Relaxed structures: β-Ga2O3/β-Al0.25Ga1.75O3 on β-In0.25Ga1.75O3(010)

Each layer is strained to the substrate's lattice, and an alloy is one ordered cell. In a superlattice, the layers' middles were held while the interfaces relaxed.

A superlattice of the two layers (Al4Ga52O84), relaxed in r2SCAN:
140
Lattice="5.861 0 0 -2.866 12.1013 0 0 0 21.0102" pbc="T T T"
Al 3.014 4.136 0.012
O 0.079 5.996 -0.002
O 4.344 0.058 1.488
Ga 1.42 1.94 1.486
O 1.647 3.97 1.491
O 4.194 4.11 1.497
Ga 0.002 4.918 1.489
Ga 2.961 7.094 1.489
O -1.279 7.99 1.49
O 1.385 8.137 1.49
Ga 1.594 10.187 1.488
O -1.336 12.08 1.487
Ga 4.413 1.125 2.983
O 0.182 2.002 2.984
O 2.841 2.172 2.984
Al 3.021 4.137 2.99
O 0.075 5.982 2.987
O 2.901 6.023 2.985
Ga -0.039 7.937 2.986
O 0.177 9.99 2.986
O 2.826 10.149 2.985
Ga -1.404 11.016 2.985
O 4.346 0.061 4.482
Ga 1.423 1.946 4.482
O 1.651 3.969 4.482
O 4.196 4.103 4.482
Ga 0.004 4.911 4.482
Ga 2.962 7.093 4.482
O -1.277 7.988 4.482
O 1.385 8.133 4.482
Ga 1.594 10.186 4.482
O -1.335 12.087 4.482
Ga 4.413 1.128 5.975
O 0.181 2.007 5.975
O 2.842 2.172 5.975
Al 3.022 4.137 5.975
O 0.076 5.98 5.975
O 2.903 6.021 5.975
Ga -0.038 7.935 5.975
O 0.178 9.991 5.975
O 2.828 10.147 5.975
Ga -1.404 11.016 5.975
O 4.345 0.059 7.469
Ga 1.421 1.939 7.472
O 1.65 3.97 7.468
O 4.196 4.107 7.463
Ga 0.003 4.915 7.471
Ga 2.962 7.095 7.469
O -1.279 7.991 7.469
O 1.385 8.136 7.469
Ga 1.594 10.188 7.47
O -1.336 12.081 7.472
Al 3.015 4.136 8.945
Ga 4.408 1.121 8.968
O 0.181 1.987 8.965
O 2.838 2.164 8.962
O 0.081 5.996 8.958
O 2.904 6.028 8.969
Ga -0.037 7.948 8.962
O 0.178 9.993 8.964
O 2.826 10.143 8.968
Ga -1.406 11.013 8.968
O 1.632 3.957 10.416
O 4.226 4.096 10.4
O 4.345 0.051 10.463
Ga 1.411 1.931 10.465
Ga 0.014 4.932 10.454
Ga 2.967 7.118 10.454
O -1.269 8.001 10.463
O 1.384 8.144 10.463
Ga 1.595 10.186 10.467
O -1.341 12.073 10.468
Ga 3.039 4.137 11.948
Ga 4.411 1.101 11.97
O 0.173 1.984 11.967
O 2.82 2.113 11.964
O 0.079 5.991 11.96
O 2.909 6.085 11.972
Ga -0.035 7.952 11.964
O 0.18 9.994 11.965
O 2.825 10.14 11.969
Ga -1.406 11.01 11.969
O 4.344 0.044 13.473
Ga 1.401 1.922 13.475
O 1.615 3.945 13.47
O 4.256 4.081 13.467
Ga 0.025 4.95 13.475
Ga 2.972 7.144 13.473
O -1.259 8.013 13.472
O 1.382 8.153 13.471
Ga 1.595 10.185 13.473
O -1.347 12.064 13.475
Ga 4.405 1.095 14.98
O 0.172 1.966 14.98
O 2.816 2.105 14.98
Ga 3.029 4.136 14.98
O 0.085 6.008 14.98
O 2.91 6.093 14.98
Ga -0.034 7.965 14.98
O 0.18 9.996 14.98
O 2.823 10.136 14.98
Ga -1.41 11.006 14.98
O 4.343 0.043 16.487
Ga 1.399 1.914 16.487
O 1.612 3.946 16.487
O 4.256 4.085 16.487
Ga 0.023 4.955 16.487
Ga 2.972 7.146 16.487
O -1.261 8.016 16.487
O 1.383 8.155 16.487
Ga 1.596 10.187 16.487
O -1.348 12.058 16.487
Ga 4.409 1.098 17.993
O 0.172 1.98 17.996
O 2.819 2.113 17.997
Ga 3.037 4.138 18.012
O 0.077 5.993 18.004
O 2.908 6.086 17.989
Ga -0.037 7.954 17.999
O 0.178 9.993 17.998
O 2.823 10.141 17.994
Ga -1.408 11.008 17.996
O 4.343 0.051 19.501
Ga 1.41 1.931 19.5
O 1.63 3.957 19.548
Ga 0.013 4.934 19.511
Ga 2.966 7.117 19.511
O -1.27 8.001 19.502
O 1.383 8.144 19.502
Ga 1.594 10.185 19.499
O -1.342 12.072 19.497
O 4.223 4.098 19.562
Ga 4.407 1.12 20.998
O 0.18 1.985 21.001
O 2.838 2.165 21.005
O 2.902 6.029 20.997
Ga -0.038 7.948 21.004
O 0.177 9.992 21.003
O 2.825 10.143 20.999
Ga -1.407 11.013 20.999
